Relaxed point defects in Sr3Si2As4 (C2/c)

Each is one defect in a periodic cell, named by the atoms that it adds and removes. Nearby atoms may have rearranged, and its site needn't be the most stable one. Unless it was free, the lattice is the bulk crystal's, which may come from another functional.

Sr in place of one As atom (As23Si12Sr19, charge +4, atomic moments summing to 0.4 μB), loosely relaxed in r2SCAN:
54
Lattice="0.6418 -8.4494 6.2528 0.6418 8.4494 6.2528 -13.218 0 6.2625" pbc="T T T"
Sr -1.158 0.585 1.458
As -0.463 1.26 4.494
Sr -7.496 -1.093 4.62
As -5.302 1.128 4.743
As -0.632 5.268 4.694
Sr -2.971 -0.979 4.756
Sr -2.995 3.147 4.815
As -0.685 -3.373 4.997
Si -1.889 -5.462 5.278
Si -1.494 -3.132 7.171
Si -5.978 5.364 7.238
As -7.16 3.285 7.609
As -2.347 -5.262 7.677
Sr -9.372 0.841 7.695
As -7.243 -1.295 7.751
As -11.838 -1.193 7.767
Sr -0.357 1.129 7.752
Sr -4.941 -3.297 7.889
As -2.528 -1.158 7.91
Sr -5.009 0.997 7.856
Sr -0.409 5.266 7.868
As -7.442 -5.21 7.986
As -2.783 7.242 7.962
As -2.789 3.261 8.082
Si -8.56 -3.125 8.332
Si -3.969 5.32 8.482
Si -0.225 -1.962 8.758
Si -7.95 -5.428 10.337
Sr -11.537 -5.277 10.438
Si -3.317 2.994 10.413
As -9.106 -3.332 10.678
As -9.245 1.131 10.794
As -4.403 5.1 10.831
As -9.258 -7.276 10.882
Sr -11.506 -1.075 10.887
Sr -6.871 -1.018 10.87
As 0.021 1.155 10.94
Sr -6.859 3.173 10.931
As -4.565 1.127 10.965
As -9.306 5.208 11
Sr -2.405 -1.058 11.105
As -4.776 -3.353 11.167
Si -10.321 3.083 11.211
Si -12.644 3.222 11.423
Si -5.918 -5.441 11.531
Si -9.95 5.437 13.328
As -11.176 3.297 13.555
Sr -8.768 -3.094 13.939
As -11.407 -1.373 14.043
As -6.55 -1.15 13.994
Sr -8.913 0.926 13.953
Sr -4.353 1.054 14.112
Sr -12.299 -4.672 14.579
Sr -10.884 -0.953 17.156

Si in place of one Sr atom (As24Si13Sr17, charge -2), relaxed in r2SCAN:
54
Lattice="0.6418 -8.4494 6.2528 0.6418 8.4494 6.2528 -13.218 0 6.2625" pbc="T T T"
Sr -0.99 0.987 1.562
As -0.867 -3.321 4.412
Sr -2.914 -1.007 4.623
Sr -7.602 -1.039 4.693
As -5.326 1.174 4.66
As -0.619 1.157 4.676
Sr -2.922 3.212 4.72
As -0.48 5.126 4.977
Si -1.93 -5.329 5.178
Si -1.26 -2.938 7.08
Si -5.972 5.4 7.229
As -2.444 -5.065 7.519
As -7.129 3.308 7.604
As -2.651 -1.1 7.738
Sr -4.932 -3.162 7.775
As -7.358 -1.153 7.831
Sr -4.927 0.973 7.784
Sr -0.349 1.153 7.814
Si -0.363 4.998 7.813
As -2.561 7.168 7.752
As -11.994 -1.271 7.885
Sr -9.717 1.02 7.88
As -7.432 -5.142 8.036
As -2.745 3.341 7.988
Si -8.591 -3.05 8.408
Si -3.907 5.402 8.377
Si 0.558 -2.934 8.547
Si -3.359 3.029 10.318
Si -7.992 -5.399 10.378
Si -12.633 3.123 10.464
As -4.509 5.132 10.707
As -9.121 -3.307 10.759
Sr -2.209 -1.15 10.828
Sr -11.642 -5.235 10.921
Sr -6.961 -0.97 10.947
As -4.587 1.125 10.905
Sr -6.96 3.15 10.947
As -9.238 -7.275 10.979
As -9.332 1.127 10.986
As -0.083 1.157 10.953
As -4.801 -3.306 11.132
Sr -11.707 -1.146 11.06
As -9.411 5.133 11.186
Si -5.928 -5.399 11.514
Si -10.561 3.029 11.575
Si -10.015 5.405 13.516
As -11.174 3.343 13.904
Sr -4.199 1.018 14.013
Sr -8.988 -3.159 14.117
As -6.561 -1.151 14.061
As -11.266 -1.097 14.15
Sr -8.992 0.974 14.104
As -11.476 -5.062 14.375
Sr -11.008 -1.01 17.268

Si in place of one Sr atom (As24Si13Sr17, charge +1, atomic moments summing to 0.4 μB), relaxed in r2SCAN:
54
Lattice="0.6418 -8.4494 6.2528 0.6418 8.4494 6.2528 -13.218 0 6.2625" pbc="T T T"
As -0.696 1.144 4.113
As -0.531 5.155 4.489
Sr -3.037 -0.977 4.612
Sr -7.606 -1.106 4.681
As -5.352 1.143 4.699
Sr -3.024 3.175 4.753
As -0.831 -3.305 4.868
Si -1.973 -5.38 5.288
Si -1.35 -2.962 7.19
Si -6.026 5.357 7.246
As -7.185 3.273 7.601
As -2.353 -5.137 7.677
Sr -0.362 1.131 7.703
Si -0.368 -6.653 7.816
As -11.807 -1.174 7.783
As -7.313 -1.197 7.82
As -2.595 -1.102 7.778
Sr -9.586 1.001 7.791
Sr -5.003 0.965 7.807
Sr -0.362 5.421 7.803
As -2.784 7.265 7.821
Sr -4.959 -3.185 7.852
As -7.4 -5.173 8.006
As -2.78 3.289 8.036
Si -8.558 -3.089 8.367
Si 0.628 -2.962 8.416
Si -3.974 5.384 8.403
Si -7.983 -5.429 10.337
Si -12.601 3.084 10.347
Si -3.373 2.99 10.353
As -9.126 -3.337 10.709
As -4.482 5.077 10.767
As -9.224 -7.311 10.91
Sr -11.562 -5.289 10.864
Sr -11.586 -1.094 10.868
Sr -6.968 -1.009 10.934
As -9.345 1.116 10.944
As -4.595 1.109 10.922
Sr -6.965 3.14 10.929
Sr -2.331 -1.07 10.984
As -9.444 5.084 11.105
As -4.815 -3.33 11.159
Si -5.956 -5.426 11.523
Si -10.557 3.001 11.52
As -0.01 1.133 11.581
Si -9.968 5.395 13.465
As -11.155 3.296 13.837
Sr -8.984 -3.19 14.017
As -6.629 -1.202 14.051
As -11.345 -1.103 14.079
Sr -8.935 0.965 14.058
Sr -4.356 0.998 14.071
As -11.598 -5.147 14.207
Sr -10.899 -0.978 17.24

Si in place of one Sr atom (As24Si13Sr17, charge -1, atomic moments summing to 0.4 μB), loosely relaxed in r2SCAN:
54
Lattice="0.6418 -8.4494 6.2528 0.6418 8.4494 6.2528 -13.218 0 6.2625" pbc="T T T"
Sr -0.992 1.019 1.563
As -0.479 5.174 4.535
Sr -7.602 -1.051 4.693
Sr -2.922 -0.988 4.663
As -5.32 1.16 4.704
As -0.605 1.178 4.662
As -0.862 -3.278 4.848
Sr -2.927 3.215 4.775
Si -1.969 -5.357 5.272
Si -1.35 -3.038 7.21
Si -5.954 5.402 7.24
As -2.515 -5.131 7.627
As -7.124 3.314 7.613
Sr -4.956 -3.158 7.804
As -12.106 -1.352 7.85
As -7.375 -1.152 7.829
As -2.598 -1.129 7.785
Sr -9.699 1.028 7.824
Sr -4.96 0.959 7.833
Sr -0.349 1.227 7.814
Si -0.358 5.495 7.802
As -2.461 7.1 7.787
As -7.44 -5.134 8.027
As -2.81 3.271 8.046
Si -8.609 -3.045 8.399
Si 0.649 -3.037 8.42
Si -3.891 5.342 8.406
Si -7.99 -5.402 10.368
Si -3.374 3.021 10.359
Si -12.593 3.093 10.369
As -9.123 -3.308 10.75
As -4.504 5.14 10.731
As -9.242 -7.289 10.934
Sr -11.634 -5.235 10.865
Sr -2.275 -1.086 10.901
Sr -6.96 -0.974 10.946
As -9.32 1.126 10.929
Sr -6.959 3.153 10.945
Sr -11.643 -1.084 10.99
As -4.6 1.124 10.962
As -0.097 1.179 10.969
As -4.798 -3.309 11.143
As -9.415 5.14 11.162
Si -5.931 -5.403 11.526
Si -10.546 3.022 11.535
Si -10.031 5.343 13.486
As -11.108 3.27 13.847
Sr -8.964 -3.158 14.088
As -6.543 -1.152 14.063
As -11.321 -1.129 14.106
Sr -8.96 0.959 14.059
Sr -4.221 1.028 14.067
As -11.406 -5.13 14.267
Sr -10.995 -0.986 17.227

Si in place of one As atom (As23Si13Sr18, charge +3), relaxed in r2SCAN:
54
Lattice="0.6418 -8.4494 6.2528 0.6418 8.4494 6.2528 -13.218 0 6.2625" pbc="T T T"
Sr -1.003 0.653 1.576
As -0.534 5.052 4.239
Sr -3.137 -0.974 4.646
Sr -7.605 -1.097 4.692
As -0.702 1.01 4.747
As -5.373 1.167 4.704
As -0.809 -3.241 4.839
Sr -3.027 3.127 4.869
Si -1.839 -5.376 5.291
Si -1.399 -2.684 7.099
Si -5.998 5.37 7.263
As -7.194 3.306 7.61
As -2.774 -1 7.743
As -1.997 -4.987 7.75
As -11.835 -1.217 7.76
As -7.274 -1.216 7.819
Sr -9.471 0.919 7.793
Sr -5.065 1.019 7.846
As -2.722 7.202 7.78
Sr -4.936 -3.201 7.877
Sr -0.378 1.087 7.854
Sr -0.357 5.212 7.851
As -7.366 -5.138 8.033
As -2.797 3.266 8.136
Si 0.598 -2.494 8.254
Si 0.435 -4.772 8.378
Si -8.552 -3.069 8.365
Si -3.961 5.337 8.453
Si -7.976 -5.388 10.36
Si -12.647 2.79 10.451
Si -3.333 3.024 10.477
Sr -11.569 -5.257 10.656
As -9.128 -3.308 10.711
As -4.49 5.105 10.799
Sr -11.53 -1.096 10.904
Sr -2.384 -1.052 10.906
Sr -6.92 -1.011 10.941
As -9.281 1.099 10.909
Sr -6.939 3.163 10.927
As -9.243 -7.25 10.955
As -4.577 1.145 10.986
As -0.012 1.157 11.011
As -9.45 5.095 11.053
As -4.773 -3.327 11.189
Si -10.492 2.979 11.43
Si -5.952 -5.394 11.533
Si -9.945 5.363 13.41
As -11.098 3.273 13.726
Sr -8.945 -3.169 14.002
As -11.121 -0.929 14.036
Sr -8.791 1.037 14.045
As -6.605 -1.2 14.066
Sr -4.361 0.97 14.089
Sr -10.856 -0.937 17.179

Si in place of one As atom (As23Si13Sr18, charge +5), loosely relaxed in r2SCAN:
54
Lattice="0.6418 -8.4494 6.2528 0.6418 8.4494 6.2528 -13.218 0 6.2625" pbc="T T T"
Sr -0.932 0.724 1.494
As -0.71 5.111 4.33
As -0.639 1.152 4.621
As -0.769 -3.382 4.714
Sr -7.556 -1.115 4.7
Sr -3.04 -0.938 4.68
As -5.338 1.127 4.784
Sr -3.094 3.125 4.914
Si -1.517 -3.174 6.838
Si -5.985 5.39 7.309
As -2.326 -5.222 7.662
As -11.827 -1.188 7.728
As -7.149 3.305 7.657
As -7.206 -1.217 7.83
Sr -9.412 0.913 7.761
Sr -0.223 1.249 7.756
Sr -0.375 5.282 7.76
As -2.164 -1.255 7.946
Sr -5.045 1.036 7.903
As -2.696 7.278 7.908
As -7.382 -5.152 8.031
Sr -4.951 -3.239 7.997
As -2.779 3.281 8.121
Si 0.002 -4.551 8.374
Si -8.517 -3.063 8.37
Si 0.091 -2.126 8.46
Si -3.929 5.374 8.5
Si -7.95 -5.406 10.365
Si -3.352 2.997 10.436
Si -12.634 3.003 10.489
Sr -11.506 -5.305 10.614
As -9.114 -3.324 10.708
Sr -11.498 -1.088 10.849
As -9.211 -7.279 10.928
As -9.295 1.132 10.881
As 0.03 1.062 10.91
As -4.386 5.106 10.877
Sr -6.94 -1.006 10.958
As -4.574 1.129 10.997
Sr -6.901 3.18 10.964
As -9.371 5.153 11.032
Sr -2.433 -1.046 11.112
As -4.79 -3.322 11.229
Si -1.207 2.907 11.406
Si -10.413 3.056 11.372
Si -5.94 -5.417 11.583
Si -9.9 5.423 13.386
As -11.093 3.351 13.641
Sr -8.924 -3.201 13.993
As -11.299 -1.077 13.997
Sr -8.846 1.005 14.021
As -6.625 -1.196 14.078
Sr -4.417 0.987 14.155
Sr -10.793 -0.956 17.14

Si in place of one As atom (As23Si13Sr18, charge +2, atomic moments summing to 0.4 μB), relaxed in r2SCAN:
54
Lattice="0.6418 -8.4494 6.2528 0.6418 8.4494 6.2528 -13.218 0 6.2625" pbc="T T T"
Sr -0.986 0.636 1.589
As -0.524 5.195 4.477
Sr -7.614 -1.095 4.691
Sr -3.08 -0.949 4.661
As -0.671 1.102 4.705
As -5.356 1.171 4.713
As -0.814 -3.236 4.844
Sr -2.983 3.16 4.848
Si -1.851 -5.381 5.302
Si -1.332 -2.731 7.141
Si -6.016 5.374 7.269
As -7.2 3.302 7.616
As -1.823 -5.037 7.737
As -11.803 -1.224 7.8
As -7.274 -1.22 7.82
As -2.73 -1.039 7.762
Sr -9.511 0.929 7.795
Sr -0.36 1.095 7.823
Sr -0.351 5.243 7.787
As -2.758 7.222 7.815
Sr -4.926 -3.209 7.868
Sr -5.043 1.016 7.856
As -7.368 -5.157 8.034
As -2.804 3.285 8.151
Si -8.553 -3.082 8.364
Si 0.598 -2.659 8.438
Si -3.979 5.348 8.473
Si -12.744 2.992 10.258
Si -7.977 -5.395 10.363
Si -3.343 3.031 10.487
Sr -11.593 -5.273 10.743
As -9.139 -3.317 10.703
As -4.5 5.12 10.817
As -9.229 -7.263 10.94
Sr -11.564 -1.072 10.943
Sr -2.368 -1.072 10.931
Sr -6.965 -0.997 10.941
As -9.33 1.135 10.897
Sr -6.969 3.162 10.949
As -4.591 1.145 10.993
As -0.062 1.137 10.98
As -9.442 5.114 11.059
As -4.789 -3.32 11.191
Si -10.608 3.017 11.363
Si -5.952 -5.397 11.54
Si -9.945 5.347 13.408
As -11.128 3.277 13.706
Sr -8.995 -3.178 14.021
Sr -8.878 1.025 14.036
Si -12.388 -4.952 14.142
As -6.641 -1.202 14.063
As -11.194 -0.993 14.108
Sr -4.395 0.952 14.098
Sr -10.869 -0.941 17.217

Si in place of one As atom (As23Si13Sr18, charge +4, atomic moments summing to 0.4 μB), relaxed in r2SCAN:
54
Lattice="0.6418 -8.4494 6.2528 0.6418 8.4494 6.2528 -13.218 0 6.2625" pbc="T T T"
Sr -0.923 0.716 1.52
As -0.652 5.127 4.307
As -0.679 1.114 4.645
As -0.804 -3.372 4.691
Sr -7.578 -1.116 4.711
Sr -3.049 -0.937 4.667
As -5.343 1.132 4.771
Sr -3.056 3.133 4.858
Si -1.866 -5.531 5.178
Si -1.482 -3.112 6.845
Si -5.99 5.386 7.305
As -2.213 -5.191 7.656
As -11.806 -1.185 7.743
As -7.157 3.304 7.657
Sr -0.357 5.278 7.721
As -7.189 -1.22 7.842
Sr -9.418 0.91 7.807
Sr -0.215 1.264 7.754
As -2.226 -1.211 7.928
Sr -5.02 1.035 7.893
As -2.701 7.264 7.882
As -7.364 -5.156 8.048
Sr -4.916 -3.24 7.975
As -2.78 3.289 8.11
Si 0.248 -4.56 8.184
Si -8.502 -3.066 8.381
Si 0.071 -2.142 8.443
Si -3.935 5.37 8.489
Si -12.666 2.951 10.343
Si -7.958 -5.408 10.38
Si -3.356 3.001 10.43
Sr -11.532 -5.293 10.703
As -9.114 -3.321 10.715
Sr -11.534 -1.084 10.872
As -9.329 1.133 10.925
As 0.004 1.064 10.919
As -4.42 5.105 10.856
As -9.217 -7.276 10.967
Sr -6.95 -0.997 10.971
As -4.58 1.127 10.99
Sr -6.935 3.164 10.978
Sr -2.408 -1.057 11.078
As -9.411 5.122 11.053
As -4.791 -3.324 11.224
Si -10.517 3.041 11.422
Si -5.94 -5.416 11.581
Si -9.891 5.411 13.409
As -11.061 3.35 13.738
Sr -8.953 -3.197 14.015
As -11.308 -1.053 14.008
As -6.631 -1.199 14.088
Sr -8.865 1.015 14.054
Sr -4.402 0.973 14.14
Sr -10.826 -0.975 17.149

As in place of one Sr atom (As25Si12Sr17, charge +1), loosely relaxed in r2SCAN:
54
Lattice="0.6418 -8.4494 6.2528 0.6418 8.4494 6.2528 -13.218 0 6.2625" pbc="T T T"
Sr -0.984 0.953 1.571
As -0.541 5.114 4.528
Sr -7.61 -1.065 4.709
Sr -2.967 -0.937 4.68
As -0.635 1.117 4.687
As -5.359 1.167 4.731
Sr -2.987 3.145 4.788
As -0.807 -3.325 4.864
Si -1.999 -5.402 5.156
Si -1.31 -3.127 7.181
Si -6.03 5.457 7.266
As -2.495 -5.163 7.521
As -7.164 3.361 7.64
As -11.854 -1.149 7.821
As -7.269 -1.125 7.85
Sr -9.575 1.071 7.841
Sr -4.993 1.051 7.838
Sr -0.355 5.188 7.816
Sr -4.953 -3.156 7.873
As -2.37 -1.105 7.856
As -2.702 7.314 7.864
As -2.883 3.371 8
As -7.395 -5.092 8.06
As -0.358 0.452 8.125
Si -8.538 -2.997 8.412
Si -3.981 5.446 8.426
Si 0.62 -3.125 8.483
Si -3.413 3.068 10.303
Si -7.99 -5.38 10.389
Si -12.614 3.005 10.417
Sr -11.566 -5.276 10.848
As -9.133 -3.282 10.753
As -0.124 1.076 10.808
As -4.486 5.168 10.788
As -9.224 -7.28 10.948
Sr -11.604 -1.016 10.941
As -4.596 1.163 10.934
Sr -2.386 -1.095 11.02
Sr -6.974 -0.941 10.962
As -9.328 1.162 10.992
Sr -6.962 3.191 10.974
As -9.436 5.143 11.133
As -4.814 -3.297 11.176
Si -5.951 -5.387 11.561
Si -10.564 3.052 11.575
Si -9.939 5.43 13.493
As -11.056 3.36 13.894
Sr -8.96 -3.146 14.069
As -6.652 -1.114 14.07
Sr -8.931 1.058 14.087
Sr -4.35 1.068 14.091
As -11.58 -1.061 14.154
As -11.412 -5.131 14.307
Sr -10.914 -0.987 17.262

As in place of one Sr atom (As25Si12Sr17, charge -1), relaxed in r2SCAN:
54
Lattice="0.6418 -8.4494 6.2528 0.6418 8.4494 6.2528 -13.218 0 6.2625" pbc="T T T"
Sr -1 0.967 1.61
As -0.509 5.11 4.492
Sr -7.61 -1.051 4.699
Sr -2.971 -0.935 4.654
As -5.366 1.186 4.698
As -0.665 1.168 4.683
Sr -2.972 3.175 4.748
As -0.819 -3.264 4.885
Si -1.951 -5.351 5.284
Si -1.375 -3.066 7.221
Si -6.033 5.452 7.258
As -2.527 -5.137 7.622
As -7.161 3.34 7.617
As -2.593 -1.15 7.738
Sr -4.963 -3.146 7.832
As -11.854 -1.165 7.82
As -7.295 -1.101 7.844
Sr -4.939 1.012 7.81
Sr -9.615 1.078 7.828
Sr -0.356 5.158 7.814
As -2.724 7.278 7.803
As -7.417 -5.105 8.03
As -2.861 3.359 8.019
Si 0.653 -3.106 8.436
Si -8.543 -2.991 8.39
Si -3.988 5.414 8.418
As -0.269 0.132 8.631
Si -3.353 3.067 10.341
Si -7.999 -5.37 10.363
Si -12.627 2.992 10.363
As -9.14 -3.271 10.724
As -4.501 5.156 10.778
As -9.234 -7.27 10.931
Sr -11.605 -5.251 10.895
Sr -2.249 -1.054 10.88
As -4.579 1.164 10.921
Sr -6.957 3.185 10.942
Sr -11.666 -0.97 10.98
Sr -6.964 -0.941 10.953
As -9.32 1.169 10.968
As -0.069 1.173 11.07
As -9.426 5.158 11.112
As -4.805 -3.279 11.177
Si -5.95 -5.369 11.531
Si -10.576 3.061 11.536
Si -9.938 5.421 13.471
As -11.059 3.369 13.863
Sr -8.979 -3.146 14.079
As -11.401 -1.136 14.113
As -6.646 -1.11 14.066
Sr -8.981 1.038 14.075
Sr -4.315 1.065 14.051
As -11.404 -5.147 14.249
Sr -10.988 -0.971 17.227

As in place of one Sr atom (As25Si12Sr17, charge -3), loosely relaxed in r2SCAN:
54
Lattice="0.6418 -8.4494 6.2528 0.6418 8.4494 6.2528 -13.218 0 6.2625" pbc="T T T"
As -0.697 0.225 2.763
Sr -2.9 -0.957 4.509
Sr -2.924 3.132 4.513
As -0.523 5.236 4.494
Sr -7.608 -1.09 4.677
As -5.33 1.131 4.667
As -0.842 -3.369 4.89
As -0.475 1.325 4.908
Si -1.931 -5.473 5.332
Si -1.424 -3.018 7.216
Si -6.087 5.36 7.209
As -2.532 -5.097 7.621
As -7.238 3.259 7.57
Sr -4.963 -3.143 7.748
As -2.636 -1.086 7.723
As -2.918 7.216 7.708
As -11.749 -1.15 7.762
As -7.339 -1.135 7.827
Sr -4.962 0.999 7.77
Sr -9.68 1.096 7.827
Sr -0.349 1.164 7.896
Sr -0.371 5.517 7.912
As -7.39 -5.17 8.004
As -2.809 3.318 8.013
Si -4.044 5.347 8.342
Si -8.536 -3.073 8.356
Si 0.646 -2.978 8.385
Si -7.978 -5.415 10.335
Si -12.538 3.211 10.343
Si -3.325 3.036 10.367
As -9.128 -3.335 10.698
As -4.496 5.127 10.729
As -9.21 -7.298 10.916
Sr -11.687 -1.062 10.879
Sr -2.324 -1.059 10.894
Sr -6.957 -1 10.928
As -4.608 1.141 10.892
As -0.093 1.114 10.947
Sr -6.951 3.159 10.895
Sr -11.637 -5.321 11.03
As -9.31 1.143 10.951
As -9.326 5.129 11.025
As -4.787 -3.341 11.128
Si -5.93 -5.428 11.494
Si -10.499 3.084 11.497
Si -9.91 5.393 13.403
As -11.12 3.356 13.834
As -6.641 -1.155 14.039
Sr -4.293 1.066 14.028
Sr -9.017 -3.159 14.067
As -11.338 -1.088 14.077
Sr -9.003 0.987 14.057
As -11.511 -5.09 14.268
Sr -10.953 -0.938 17.26

As in place of one Sr atom (As25Si12Sr17, charge -2, atomic moments summing to 0.4 μB), loosely relaxed in r2SCAN:
54
Lattice="0.6418 -8.4494 6.2528 0.6418 8.4494 6.2528 -13.218 0 6.2625" pbc="T T T"
As -0.741 0.154 2.637
Sr -2.931 -0.985 4.546
Sr -2.943 3.151 4.531
As -0.524 5.218 4.491
Sr -7.593 -1.07 4.674
As -5.334 1.147 4.672
As -0.486 1.262 4.778
As -0.841 -3.367 4.9
Si -1.942 -5.469 5.325
Si -1.416 -3.033 7.222
Si -6.063 5.372 7.209
As -2.524 -5.115 7.62
As -7.21 3.275 7.569
Sr -4.958 -3.148 7.748
As -2.629 -1.103 7.727
As -2.9 7.248 7.719
As -11.716 -1.13 7.761
As -7.336 -1.142 7.828
Sr -4.952 0.997 7.774
Sr -9.635 1.105 7.823
Sr -0.359 1.148 7.855
Sr -0.367 5.507 7.921
As -7.395 -5.16 8.006
As -2.798 3.328 8.005
Si -8.532 -3.068 8.386
Si 0.651 -2.989 8.384
Si -4.026 5.362 8.354
Si -7.983 -5.414 10.337
Si -12.547 3.196 10.313
Si -3.332 3.036 10.359
As -9.128 -3.332 10.719
As -4.504 5.124 10.722
As -9.212 -7.299 10.917
Sr -11.641 -1.095 10.906
Sr -6.964 -0.975 10.935
Sr -2.323 -1.045 10.896
As -4.617 1.149 10.888
As -0.107 1.127 10.92
Sr -6.957 3.162 10.903
Sr -11.637 -5.329 11.049
As -9.329 1.161 10.954
As -4.802 -3.328 11.13
As -9.368 5.154 11.101
Si -5.937 -5.418 11.495
Si -10.529 3.088 11.506
Si -9.915 5.373 13.463
As -11.133 3.347 13.844
As -6.626 -1.156 14.037
Sr -4.305 1.079 14.028
Sr -9 -3.147 14.084
As -11.327 -1.097 14.082
Sr -8.983 0.988 14.058
As -11.48 -5.089 14.259
Sr -10.99 -0.915 17.259

As in place of one Si atom (As25Si11Sr18, charge -1), loosely relaxed in r2SCAN:
54
Lattice="0.6418 -8.4494 6.2528 0.6418 8.4494 6.2528 -13.218 0 6.2625" pbc="T T T"
Sr -0.969 0.962 1.546
As -0.661 1.083 4.63
Sr -7.648 -1.09 4.695
Sr -3.004 -0.98 4.688
As -5.396 1.122 4.727
Sr -3.008 3.113 4.72
As -0.858 -3.322 4.893
As -0.682 4.994 4.873
Si -1.988 -5.415 5.281
Si -1.322 -3 7.222
Si -5.974 5.405 7.228
As -2.439 -5.094 7.637
As -7.129 3.327 7.618
As -11.809 -1.129 7.733
Sr -0.321 1.14 7.749
Sr -4.943 -3.157 7.813
As -7.303 -1.144 7.829
As -2.571 -1.129 7.803
Sr -4.953 0.983 7.84
Sr -9.581 1.083 7.814
As -2.71 7.304 7.846
Sr -0.317 5.275 7.892
As -7.389 -5.119 8.028
As -2.795 3.304 8.064
Si -8.55 -3.031 8.382
Si -3.927 5.4 8.404
As 0.816 -2.901 8.451
Si -8.007 -5.416 10.358
Si -3.399 3.016 10.381
Si -12.705 3.05 10.415
As -9.14 -3.32 10.713
As -4.521 5.131 10.741
As -9.24 -7.305 10.929
Sr -11.588 -1.07 10.871
Sr -6.989 -0.976 10.946
As -0.12 1.147 10.933
As -9.315 1.166 10.931
Sr -6.975 3.164 10.948
Sr -11.595 -5.295 11.014
Sr -2.295 -1.154 10.954
As -4.619 1.113 10.954
As -4.824 -3.326 11.134
As -9.465 5.112 11.108
Si -5.964 -5.414 11.534
Si -10.608 3.014 11.526
Si -9.952 5.414 13.454
As -11.197 -0.926 13.87
As -11.046 3.326 13.902
Sr -8.983 -3.147 14.049
As -6.569 -1.158 14.054
Sr -8.891 1.016 14.065
Sr -4.308 1.064 14.076
As -11.381 -5.211 14.294
Sr -11.074 -1.087 17.104

As in place of one Si atom (As25Si11Sr18, charge -3, atomic moments summing to 0.7 μB), loosely relaxed in r2SCAN:
54
Lattice="0.6418 -8.4494 6.2528 0.6418 8.4494 6.2528 -13.218 0 6.2625" pbc="T T T"
Sr -0.947 1.007 1.569
Sr -2.987 -0.941 4.633
Sr -7.622 -1.09 4.684
As -0.622 1.122 4.662
As -5.368 1.151 4.684
Sr -2.958 3.166 4.712
As -0.509 4.966 4.776
As -0.819 -3.259 4.974
Si -1.94 -5.354 5.328
Si -6.025 5.433 7.229
Si -1.522 -2.883 7.286
As -7.172 3.357 7.616
As -2.508 -5.04 7.691
As -2.896 -1.022 7.685
Sr -5.012 -3.165 7.814
As -11.828 -1.162 7.799
As -7.364 -1.169 7.836
Sr -5.05 1.038 7.812
Sr -0.348 1.023 7.835
Sr -9.618 1.056 7.845
As -2.735 7.306 7.775
Sr -0.329 5.279 7.875
As -7.441 -5.133 8.023
As -2.815 3.324 8.042
Si -8.612 -3.051 8.389
Si -3.958 5.414 8.376
As 0.167 -2.153 8.86
Si -12.56 3.014 10.222
Si -7.979 -5.405 10.37
Si -3.354 3.054 10.392
As -9.118 -3.316 10.736
As -4.506 5.153 10.732
Sr -2.246 -1.117 10.816
As -9.192 -7.3 10.938
Sr -11.589 -1.047 10.942
As -4.587 1.149 10.942
Sr -6.963 3.176 10.93
Sr -6.947 -0.986 10.965
As -9.238 1.124 10.951
As -0.109 1.198 10.979
Sr -11.589 -5.27 11.103
As -4.775 -3.299 11.127
As -9.422 5.116 11.14
Si -5.92 -5.385 11.522
Si -10.557 2.984 11.499
Si -10.024 5.368 13.48
As -11.115 3.28 13.879
As -11.162 -0.952 13.954
Sr -9.07 -3.195 14.115
As -6.617 -1.132 14.075
Sr -8.95 1.021 14.082
Sr -4.318 1.085 14.053
As -11.285 -5.373 14.228
Sr -10.972 -0.994 17.184

As in place of one Si atom (As25Si11Sr18, charge -2, atomic moments summing to 0.3 μB), relaxed in r2SCAN:
54
Lattice="0.6418 -8.4494 6.2528 0.6418 8.4494 6.2528 -13.218 0 6.2625" pbc="T T T"
Sr -0.95 1.007 1.568
Sr -2.977 -0.93 4.635
As -0.393 5.026 4.635
Sr -7.596 -1.084 4.695
As -5.344 1.171 4.679
As -0.593 1.165 4.666
Sr -2.948 3.179 4.687
As -0.808 -3.273 4.945
Si -1.926 -5.378 5.313
Si -1.555 -2.95 7.225
Si -6.027 5.432 7.242
As -7.16 3.344 7.615
As -2.531 -5.08 7.669
As -2.854 -1.047 7.688
Sr -5.018 -3.17 7.832
As -11.843 -1.176 7.826
As -7.355 -1.165 7.841
Sr -5.048 1.021 7.798
Sr -0.369 1.075 7.837
As -2.74 7.316 7.786
Sr -9.611 1.036 7.855
Sr -0.357 5.291 7.855
As -7.452 -5.138 8.018
As -2.834 3.333 8.024
Si -8.603 -3.048 8.401
Si -3.966 5.426 8.396
As -0.024 -2.046 8.869
Si -12.506 3.004 10.167
Si -7.968 -5.397 10.368
Si -3.335 3.058 10.376
As -9.118 -3.314 10.746
As -4.49 5.144 10.747
As -9.177 -7.296 10.944
Sr -2.302 -1.061 10.854
As -4.582 1.166 10.927
Sr -6.961 3.161 10.939
Sr -11.591 -1.065 10.963
Sr -6.95 -0.988 10.966
As -9.263 1.104 10.999
As -0.084 1.178 10.972
Sr -11.578 -5.272 11.093
As -4.764 -3.292 11.149
As -9.4 5.121 11.15
Si -5.913 -5.38 11.524
Si -10.549 2.997 11.498
Si -10.014 5.369 13.486
As -11.142 3.293 13.855
Sr -9.045 -3.227 14.123
As -11.258 -1.09 14.068
As -6.636 -1.14 14.08
Sr -8.977 1.009 14.102
Sr -4.345 1.074 14.058
As -11.279 -5.367 14.184
Sr -10.893 -0.959 17.231
